Relaxed structures from a DFT study of Fe on Ga's site at the threading screw (c-type) dislocation in GaN (P63mc)

They can include metastable forms and reference structures, such as a clean host or a free molecule. Learned potentials proposed many of the starting structures, and made any amorphous part.

The defect in the dipole's cell (FeGa335N336, net moment 3 μB), relaxed in r2SCAN:
672
Lattice="17.5781 -19.2567 2.5678 20.6375 19.2567 -2.5087 0 0 10.3674" pbc="T T T"
N 15.379 13.295 -1.377
N 16.967 10.533 -1.332
N 23.312 10.564 -1.307
N 24.892 13.332 -1.295
N 20.138 10.552 -1.242
N 18.541 13.314 -1.182
N 21.716 13.326 -1.16
N 23.285 16.096 -0.991
Ga 13.753 8.693 -0.91
Ga 26.522 8.731 -0.899
N 20.107 16.086 -0.943
Ga 15.347 11.448 -0.789
Ga 15.349 5.946 -0.656
Ga 24.929 5.986 -0.69
Ga 16.944 8.7 -0.679
Ga 23.332 8.727 -0.673
Ga 24.924 11.479 -0.738
Ga 20.138 8.716 -0.598
Ga 18.535 11.459 -0.614
Ga 21.73 11.471 -0.598
Ga 16.93 14.208 -0.561
Ga 18.548 5.961 -0.509
Ga 21.742 5.974 -0.517
Ga 20.122 14.214 -0.456
Ga 23.317 14.224 -0.511
Ga 23.346 3.234 -0.354
N 4.244 3.238 -0.25
Ga 16.962 3.211 -0.327
Ga 20.157 3.221 -0.28
Ga 18.508 16.958 -0.234
Ga 21.696 16.966 -0.224
Ga 12.201 0.461 0.02
Ga 15.392 0.466 -0.008
Ga 18.581 0.469 0.004
Ga 21.762 0.479 0.014
Ga 24.924 0.494 -0.007
N 32.8 3.212 -0.007
N 7.494 3.227 0.06
N 9.263 0.387 0.234
Ga 2.627 2.288 0.231
Ga 23.398 -2.27 0.391
Ga 5.825 2.285 0.353
Ga 34.445 2.263 0.381
N 28.266 -3.197 0.515
Ga 13.829 -2.282 0.48
N 9.053 5.946 0.505
N 31.229 5.972 0.46
Ga 31.236 2.256 0.645
N 29.58 3.223 0.612
Ga 26.582 -2.268 0.652
N 10.621 8.699 0.703
N 29.656 8.736 0.723
Ga 24.982 -5.026 0.797
N 8.947 -3.142 0.772
N 10.74 3.211 0.809
Ga 32.865 5.02 0.837
N 7.428 -5.921 0.913
Ga 12.245 -5.02 0.904
Ga 10.635 -2.242 0.935
Ga 9.05 2.383 0.873
Ga 7.393 5.029 0.875
N 28.065 5.972 0.907
N 12.224 5.941 0.976
N 13.795 8.693 1.046
Ga 10.651 -7.765 1.133
Ga 26.568 -7.791 1.091
N 26.485 8.736 1.056
Ga 28.153 -5.018 1.212
N 31.389 -3.184 1.172
Ga 8.986 7.774 1.155
N 15.391 11.438 1.165
N 24.897 11.499 1.218
N 5.809 -3.161 1.312
N 26.506 3.176 1.317
Ga 29.707 5.024 1.292
N 15.376 5.918 1.301
N 24.909 5.956 1.265
N 16.967 8.686 1.275
N 23.315 8.722 1.281
N 18.552 11.466 1.34
Ga 9.062 -4.981 1.357
N 13.805 3.135 1.439
Ga 10.584 5.021 1.393
N 18.558 5.932 1.446
N 21.737 5.946 1.437
N 20.14 8.707 1.356
N 21.724 11.482 1.356
N 16.971 14.226 1.394
N 23.304 14.255 1.444
Ga 7.476 -7.767 1.49
Ga 29.741 -7.8 1.46
N 34.51 -3.17 1.533
Ga 12.165 7.782 1.543
Ga 28.115 7.806 1.529
N 20.132 14.239 1.498
Ga 29.747 -2.255 1.578
N 28.295 0.281 1.641
N 16.979 3.164 1.631
N 23.343 3.179 1.603
Ga 31.33 -5.047 1.707
N 7.16 -0.369 1.662
N 20.163 3.176 1.676
Ga 13.757 10.531 1.657
Ga 26.522 10.569 1.707
N 18.537 16.995 1.72
N 21.705 17.003 1.731
Ga 5.873 -5.028 1.78
N 4.158 -0.389 1.805
Ga 28.129 2.225 1.769
Ga 26.538 5.053 1.795
Ga 15.35 7.779 1.844
Ga 24.933 7.81 1.837
Ga 7.393 -2.251 1.886
N 1.013 -0.408 1.854
N 32.864 -0.382 1.876
N 36.053 -0.41 1.924
N 15.42 0.394 1.948
Ga 13.755 5.025 1.87
Ga 16.951 10.525 1.899
Ga 23.333 10.561 1.922
Ga 15.367 13.252 1.857
Ga 24.925 13.321 1.932
N 29.584 -0.335 2.034
N 12.254 0.289 1.975
N 18.598 0.416 1.961
N 21.789 0.421 1.971
N 24.995 0.401 1.952
Ga 18.548 7.789 1.998
Ga 21.741 7.803 1.996
Ga 20.139 10.547 1.989
Ga 18.538 13.288 2.048
Ga 12.233 2.218 2.055
Ga 16.955 5.039 2.098
Ga 23.346 5.056 2.072
Ga 21.729 13.304 2.069
N 18.603 -16.025 2.25
Ga 4.243 -2.278 2.186
Ga 32.896 -2.299 2.174
N 2.614 2.352 2.187
Ga 20.152 5.049 2.159
Ga 23.316 16.059 2.236
N 15.387 -16.032 2.302
N 17.022 -2.337 2.278
N 20.215 -2.327 2.264
N 23.421 -2.327 2.35
Ga 8.804 0.343 2.309
Ga 15.387 2.287 2.317
Ga 24.952 2.305 2.263
N 34.435 2.341 2.341
N 5.802 2.38 2.303
Ga 20.119 16.044 2.285
N 13.84 -2.361 2.432
Ga 18.572 2.298 2.395
Ga 21.763 2.306 2.391
N 16.998 -13.291 2.499
N 20.21 -13.286 2.51
N 18.617 -5.071 2.486
N 21.816 -5.065 2.539
N 13.787 -13.291 2.645
N 18.608 -10.55 2.605
N 17.012 -7.812 2.628
N 20.214 -7.808 2.618
N 15.421 -5.079 2.582
N 26.654 -2.361 2.621
Ga 2.594 0.462 2.588
Ga 5.713 0.474 2.583
N 31.222 2.412 2.628
N 23.424 -13.292 2.693
N 15.402 -10.552 2.679
N 21.815 -10.548 2.686
Ga 17.013 -0.453 2.699
Ga 20.194 -0.446 2.702
Ga 23.389 -0.435 2.733
Ga 26.619 -0.436 2.733
Ga 34.469 0.441 2.691
Ga 31.352 0.531 2.689
Ga 37.645 0.453 2.667
Ga 17.006 -16.974 2.801
N 13.814 -7.813 2.79
N 23.415 -7.804 2.762
N 25.012 -5.057 2.752
Ga 13.85 -0.459 2.752
N 8.964 2.269 2.829
N 7.422 5.059 2.828
N 32.844 5.077 2.793
N 25.017 -10.555 2.922
N 12.2 -10.534 2.901
N 12.233 -5.089 2.856
N 10.68 -2.42 2.895
N 26.603 -7.806 3.047
Ga 18.621 -3.201 2.979
Ga 21.809 -3.191 3.019
Ga 4.199 3.211 2.976
Ga 15.412 -14.228 3.12
Ga 18.603 -14.222 3.058
Ga 21.791 -14.222 3.147
N 10.61 -7.767 3.091
Ga 15.448 -3.209 3.065
Ga 10.718 -0.534 3.105
N 9.032 7.765 3.113
Ga 17.014 -11.472 3.233
Ga 20.201 -11.467 3.24
Ga 17.03 -5.961 3.202
Ga 20.211 -5.952 3.184
N 28.201 -5.077 3.17
Ga 25.004 -3.173 3.203
Ga 32.865 3.197 3.215
Ga 15.43 -8.72 3.337
Ga 18.614 -8.713 3.256
Ga 21.797 -8.71 3.326
Ga 23.392 -5.946 3.319
N 9.009 -4.989 3.318
Ga 7.377 3.178 3.272
N 29.632 5.036 3.251
Ga 13.826 -11.47 3.38
Ga 23.384 -11.471 3.405
N 7.432 -7.751 3.447
N 29.787 -7.806 3.417
Ga 13.855 -5.972 3.38
Ga 12.304 -3.238 3.361
N 10.629 4.97 3.355
Ga 24.974 -8.717 3.546
N 29.923 -2.519 3.512
N 12.206 7.751 3.501
N 28.068 7.799 3.486
Ga 12.239 -8.702 3.563
Ga 26.554 -5.961 3.622
N 13.789 10.529 3.613
Ga 10.65 -11.463 3.668
Ga 10.655 -5.931 3.721
N 31.415 -5.094 3.658
N 5.841 -4.978 3.738
Ga 28.181 -3.25 3.74
N 27.958 2.227 3.746
N 26.466 5.041 3.749
Ga 8.98 5.923 3.73
Ga 31.287 5.947 3.683
N 26.486 10.568 3.663
N 7.426 -2.171 3.845
Ga 29.62 3.205 3.835
N 13.799 4.985 3.828
N 15.378 7.764 3.799
N 24.897 7.803 3.791
N 15.368 13.308 3.81
Ga 9.063 -8.691 3.892
Ga 28.15 -8.72 3.88
N 21.726 7.795 3.95
Ga 10.573 8.696 3.93
Ga 29.702 8.723 3.95
N 16.962 10.538 3.853
N 20.136 10.555 3.942
N 23.311 10.565 3.876
N 24.891 13.332 3.888
Ga 9.078 -3.163 3.977
N 12.245 2.177 3.999
Ga 10.568 3.136 4.002
N 23.309 5.037 4.026
N 18.554 7.781 3.951
N 18.537 13.318 4.003
N 21.715 13.327 4.024
Ga 29.747 -5.977 4.053
Ga 7.476 -5.927 4.14
N 32.969 -2.271 4.125
N 4.249 -2.232 4.142
Ga 29.727 -0.725 4.11
N 16.971 5.011 4.052
N 20.144 5.027 4.113
Ga 28.108 5.974 4.138
N 24.874 2.274 4.215
Ga 12.156 5.929 4.202
N 20.103 16.088 4.241
N 23.284 16.096 4.193
N 15.388 2.247 4.271
N 18.565 2.264 4.35
N 21.733 2.274 4.345
Ga 13.751 8.697 4.274
Ga 26.521 8.731 4.284
Ga 31.379 -3.316 4.439
Ga 15.342 11.456 4.395
Ga 24.923 11.479 4.446
Ga 5.892 -3.174 4.537
N 2.637 0.501 4.542
N 5.845 0.535 4.516
Ga 26.508 3.246 4.526
Ga 15.348 5.948 4.528
Ga 24.926 5.986 4.492
Ga 16.942 8.704 4.505
Ga 23.33 8.728 4.51
N 34.482 0.48 4.646
N 37.662 0.491 4.622
Ga 20.136 8.718 4.585
Ga 18.533 11.462 4.571
Ga 21.728 11.472 4.586
Ga 16.925 14.214 4.624
N 13.781 -0.507 4.708
N 16.984 -0.49 4.654
N 20.166 -0.483 4.657
N 23.323 -0.48 4.686
N 26.405 -0.487 4.701
N 31.296 0.411 4.655
Ga 13.747 3.198 4.661
Ga 18.545 5.963 4.674
Ga 21.738 5.977 4.666
Ga 20.12 14.215 4.728
Ga 23.316 14.224 4.673
N 16.999 -16.917 4.758
Ga 34.514 -3.228 4.758
Ga 23.333 3.24 4.83
N 18.605 -3.226 4.934
Ga 7.504 -0.402 4.9
Ga 28.012 0.503 4.889
N 4.246 3.239 4.933
Ga 16.959 3.212 4.857
Ga 20.15 3.224 4.904
N 18.601 -14.175 5.012
N 15.397 -3.23 5.022
N 21.81 -3.223 4.976
Ga 4.252 -0.448 5.038
Ga 18.503 16.959 4.951
Ga 21.694 16.966 4.96
N 15.401 -14.181 5.075
N 21.8 -14.167 5.101
N 20.216 -5.964 5.139
Ga 1.048 -0.46 5.083
Ga 32.88 -0.502 5.094
N 10.466 -0.405 5.087
N 17.005 -11.443 5.187
N 20.208 -11.439 5.193
N 18.611 -8.704 5.209
N 17.009 -5.966 5.157
N 25.02 -3.219 5.163
Ga 36.075 -0.474 5.152
Ga 12.2 0.461 5.204
Ga 15.39 0.467 5.176
Ga 18.575 0.47 5.188
Ga 21.747 0.482 5.198
Ga 24.892 0.51 5.171
N 7.494 3.228 5.244
N 32.808 3.212 5.175
N 13.803 -11.442 5.335
N 15.406 -8.704 5.292
N 21.817 -8.705 5.281
N 13.798 -5.96 5.336
N 23.423 -5.965 5.276
N 12.169 -3.203 5.325
N 23.411 -11.45 5.36
N 9.263 0.387 5.418
Ga 2.629 2.288 5.415
Ga 15.409 -16.06 5.528
Ga 18.596 -16.051 5.477
N 12.199 -8.698 5.519
N 25.017 -8.72 5.502
Ga 17.012 -2.283 5.507
Ga 20.2 -2.279 5.491
Ga 5.826 2.286 5.537
N 10.607 -11.459 5.625
N 26.62 -5.959 5.581
Ga 23.386 -2.264 5.574
Ga 34.454 2.262 5.563
N 31.233 5.972 5.64
Ga 17.008 -13.303 5.728
Ga 20.192 -13.297 5.739
N 10.591 -5.931 5.68
Ga 18.614 -5.035 5.715
N 28.242 -3.167 5.699
Ga 13.828 -2.282 5.664
N 9.053 5.948 5.689
Ga 18.607 -10.545 5.835
N 9.02 -8.695 5.848
N 28.198 -8.73 5.838
Ga 20.206 -7.788 5.848
Ga 15.429 -5.037 5.812
Ga 21.801 -5.029 5.768
Ga 26.556 -2.227 5.813
Ga 31.252 2.24 5.81
N 29.584 3.217 5.788
Ga 13.828 -13.302 5.871
Ga 23.376 -13.304 5.919
Ga 15.423 -10.547 5.908
Ga 21.793 -10.544 5.915
Ga 17.02 -7.791 5.858
N 10.621 8.703 5.887
N 29.656 8.735 5.906
Ga 13.834 -7.789 6.02
Ga 23.391 -7.787 5.99
N 29.786 -5.954 6.01
Ga 24.98 -5.017 5.98
N 8.947 -3.143 5.956
N 10.741 3.212 5.993
Ga 32.869 5.019 6.021
Ga 24.979 -10.556 6.149
Ga 12.238 -10.542 6.127
N 7.428 -5.921 6.097
Ga 12.244 -5.021 6.088
Ga 10.634 -2.242 6.119
Ga 9.051 2.384 6.057
Ga 7.394 5.03 6.058
N 28.066 5.97 6.092
N 12.224 5.943 6.159
N 13.794 8.698 6.23
N 26.485 8.736 6.24
Ga 10.65 -7.767 6.317
Ga 26.567 -7.785 6.275
Ga 8.986 7.776 6.338
N 15.384 11.452 6.348
Ga 28.146 -4.998 6.389
N 31.344 -3.149 6.379
N 24.904 5.961 6.448
N 24.897 11.5 6.401
Ga 9.062 -4.982 6.541
N 5.809 -3.161 6.496
N 26.489 3.186 6.481
Ga 29.717 5.029 6.468
N 15.375 5.92 6.485
N 16.964 8.691 6.459
N 20.139 8.709 6.539
N 23.313 8.725 6.465
N 18.549 11.47 6.524
N 21.722 11.484 6.54
Ga 29.737 -7.791 6.643
N 13.805 3.136 6.623
Ga 10.584 5.022 6.577
N 18.556 5.934 6.63
N 21.735 5.948 6.621
N 16.964 14.235 6.578
N 23.302 14.255 6.628
Ga 7.476 -7.767 6.673
N 34.501 -3.164 6.716
Ga 12.165 7.784 6.726
Ga 28.115 7.806 6.713
N 20.129 14.241 6.682
Ga 29.703 -2.176 6.767
N 7.16 -0.369 6.845
N 16.978 3.165 6.814
N 23.341 3.181 6.789
Ga 13.755 10.536 6.841
Ga 31.313 -5.031 6.89
N 28.226 0.393 6.857
N 20.161 3.178 6.86
Ga 26.521 10.569 6.891
N 18.529 16.998 6.905
N 21.701 17.004 6.915
Ga 5.873 -5.029 6.964
N 1.012 -0.408 7.039
N 4.158 -0.389 6.989
Ga 28.137 2.334 6.961
Ga 26.531 5.059 6.973
Ga 15.349 7.782 7.027
Ga 24.931 7.813 7.021
Ga 15.355 13.27 7.038
Ga 7.393 -2.251 7.07
N 32.853 -0.368 7.068
N 36.051 -0.408 7.111
N 15.419 0.394 7.132
N 18.597 0.417 7.145
N 24.996 0.409 7.143
Ga 13.755 5.026 7.054
Ga 16.946 10.532 7.082
Ga 23.331 10.562 7.106
Ga 24.924 13.321 7.116
N 12.254 0.289 7.159
N 21.787 0.423 7.156
Ga 12.233 2.218 7.238
Ga 18.546 7.792 7.181
Ga 21.74 7.805 7.18
Ga 20.137 10.549 7.172
Ga 18.533 13.292 7.231
N 29.481 -0.249 7.277
Ga 16.955 5.04 7.281
Ga 20.151 5.05 7.343
Ga 23.344 5.058 7.257
Ga 21.727 13.305 7.252
N 18.606 -16.024 7.433
Ga 4.242 -2.278 7.37
N 20.215 -2.326 7.448
Ga 32.886 -2.286 7.356
Ga 24.953 2.312 7.447
N 2.615 2.351 7.371
Ga 23.313 16.06 7.419
N 15.392 -16.03 7.485
N 17.021 -2.336 7.462
N 23.418 -2.323 7.533
Ga 8.804 0.342 7.493
Ga 15.387 2.287 7.501
N 34.442 2.344 7.523
N 5.803 2.38 7.486
Ga 20.114 16.046 7.468
N 13.84 -2.361 7.616
Ga 18.572 2.299 7.579
Ga 21.762 2.307 7.575
N 16.999 -13.29 7.682
N 20.211 -13.285 7.694
N 18.617 -5.071 7.669
N 21.816 -5.063 7.723
N 13.789 -13.291 7.828
N 18.608 -10.549 7.788
N 17.012 -7.812 7.812
N 20.215 -7.807 7.802
N 15.421 -5.079 7.766
N 26.648 -2.323 7.792
Ga 2.593 0.462 7.773
Ga 5.713 0.474 7.767
N 31.239 2.423 7.802
N 23.425 -13.291 7.877
N 15.403 -10.552 7.862
N 21.816 -10.547 7.87
N 23.416 -7.801 7.945
N 25.014 -5.046 7.936
Ga 13.85 -0.459 7.936
Ga 17.013 -0.453 7.883
Ga 20.194 -0.445 7.887
Ga 23.39 -0.431 7.914
Ga 34.463 0.445 7.877
Ga 31.331 0.545 7.877
Ga 37.643 0.453 7.852
Ga 17.01 -16.974 7.984
N 13.814 -7.813 7.973
N 12.233 -5.089 8.04
Ga 26.621 -0.404 7.952
N 8.964 2.269 8.012
N 7.422 5.058 8.012
N 32.85 5.082 7.977
N 25.018 -10.552 8.105
N 12.201 -10.534 8.084
N 10.679 -2.421 8.079
Ga 18.605 -14.222 8.241
N 26.604 -7.798 8.231
Ga 15.448 -3.209 8.249
Ga 18.621 -3.201 8.162
Ga 21.81 -3.189 8.203
Ga 4.199 3.211 8.159
Ga 15.414 -14.228 8.303
Ga 21.792 -14.221 8.331
N 10.609 -7.768 8.274
N 28.203 -5.054 8.348
Ga 10.718 -0.534 8.289
N 9.033 7.763 8.297
Ga 17.015 -11.472 8.417
Ga 20.202 -11.466 8.423
Ga 18.615 -8.713 8.439
Ga 17.03 -5.96 8.386
Ga 20.212 -5.952 8.368
Ga 25.009 -3.159 8.385
Ga 32.876 3.203 8.397
N 29.649 5.058 8.427
Ga 15.431 -8.719 8.521
Ga 21.799 -8.708 8.51
Ga 23.395 -5.941 8.502
N 9.009 -4.989 8.502
Ga 12.303 -3.238 8.545
Ga 7.377 3.177 8.456
N 10.629 4.969 8.539
Ga 13.827 -11.469 8.563
Ga 23.385 -11.469 8.589
N 7.432 -7.751 8.631
N 29.785 -7.796 8.6
Ga 13.855 -5.972 8.563
Ga 12.24 -8.701 8.746
Ga 24.976 -8.713 8.729
N 29.881 -2.388 8.745
N 12.207 7.749 8.684
N 28.07 7.803 8.67
Ga 26.558 -5.951 8.804
N 31.396 -5.059 8.839
N 13.793 10.523 8.797
N 26.487 10.569 8.846
Ga 10.652 -11.462 8.851
Ga 10.655 -5.931 8.904
N 5.84 -4.978 8.922
Ga 28.173 -3.23 8.918
N 28.014 2.301 8.89
N 26.471 5.044 8.93
Ga 8.98 5.922 8.913
Ga 31.297 5.96 8.868
N 7.425 -2.171 9.028
Ga 29.667 3.236 9.025
N 13.8 4.984 9.012
N 15.38 7.761 8.983
N 24.898 7.803 8.975
Ga 9.063 -8.691 9.075
Ga 28.15 -8.716 9.064
N 18.556 7.778 9.134
N 21.728 7.793 9.133
Ga 10.574 8.694 9.114
Ga 29.704 8.726 9.133
Ga 29.743 -5.968 9.239
Ga 9.078 -3.163 9.16
N 12.246 2.176 9.183
Ga 10.568 3.136 9.186
N 16.973 5.01 9.236
N 23.315 5.033 9.211
Ga 7.475 -5.927 9.324
N 32.961 -2.252 9.303
N 4.247 -2.232 9.326
N 20.147 5.024 9.296
Ga 28.115 5.978 9.319
Ga 29.602 -0.588 9.351
N 24.902 2.27 9.403
Ga 12.157 5.928 9.386
N 15.39 2.246 9.455
N 18.569 2.264 9.534
N 21.743 2.271 9.529
Ga 31.357 -3.274 9.606
Ga 5.891 -3.174 9.72
N 2.633 0.501 9.726
N 5.843 0.534 9.7
Ga 26.531 3.26 9.723
N 16.988 -0.49 9.838
N 20.177 -0.482 9.842
N 34.45 0.482 9.831
N 37.651 0.491 9.807
Ga 13.749 3.197 9.845
N 17.001 -16.917 9.941
Ga 34.502 -3.22 9.943
N 13.782 -0.507 9.892
N 23.348 -0.482 9.869
N 26.462 -0.548 9.933
N 31.218 0.426 9.851
N 18.608 -3.225 10.118
Ga 7.503 -0.402 10.084
Fe 27.826 0.724 10.052
N 18.603 -14.175 10.196
N 15.399 -3.23 10.206
N 21.817 -3.222 10.16
Ga 4.249 -0.448 10.222
N 15.404 -14.18 10.259
N 21.8 -14.168 10.285
N 17.01 -5.965 10.34
N 20.217 -5.964 10.323
N 25.031 -3.23 10.348
Ga 1.041 -0.459 10.266
Ga 32.837 -0.497 10.276
Ga 36.057 -0.47 10.333
N 10.466 -0.405 10.27
N 17.006 -11.442 10.371
N 20.209 -11.439 10.377
N 18.612 -8.703 10.393
N 23.412 -11.451 10.543
N 13.805 -11.44 10.518
N 15.407 -8.703 10.475
N 21.817 -8.706 10.464
N 13.799 -5.959 10.52
N 23.424 -5.968 10.459
N 12.17 -3.203 10.509
Ga 15.413 -16.059 10.712
Ga 18.598 -16.051 10.661
N 12.201 -8.695 10.703
N 25.018 -8.721 10.686
Ga 17.015 -2.283 10.691
Ga 20.205 -2.279 10.675
N 10.612 -11.45 10.808
N 26.625 -5.966 10.763
Ga 17.01 -13.302 10.911
Ga 20.193 -13.297 10.922
N 10.591 -5.93 10.864
Ga 18.616 -5.034 10.899
Ga 18.608 -10.544 11.018
N 9.02 -8.692 11.031
N 28.2 -8.733 11.021
Ga 17.021 -7.79 11.042
Ga 20.207 -7.788 11.032
Ga 15.43 -5.036 10.996
Ga 21.803 -5.03 10.951
Ga 13.832 -13.299 11.055
Ga 23.376 -13.304 11.103
Ga 15.424 -10.545 11.092
Ga 21.793 -10.545 11.099
Ga 13.835 -7.787 11.204
Ga 23.392 -7.79 11.174
N 29.796 -5.965 11.195
Ga 24.979 -10.558 11.333
Ga 12.241 -10.537 11.311
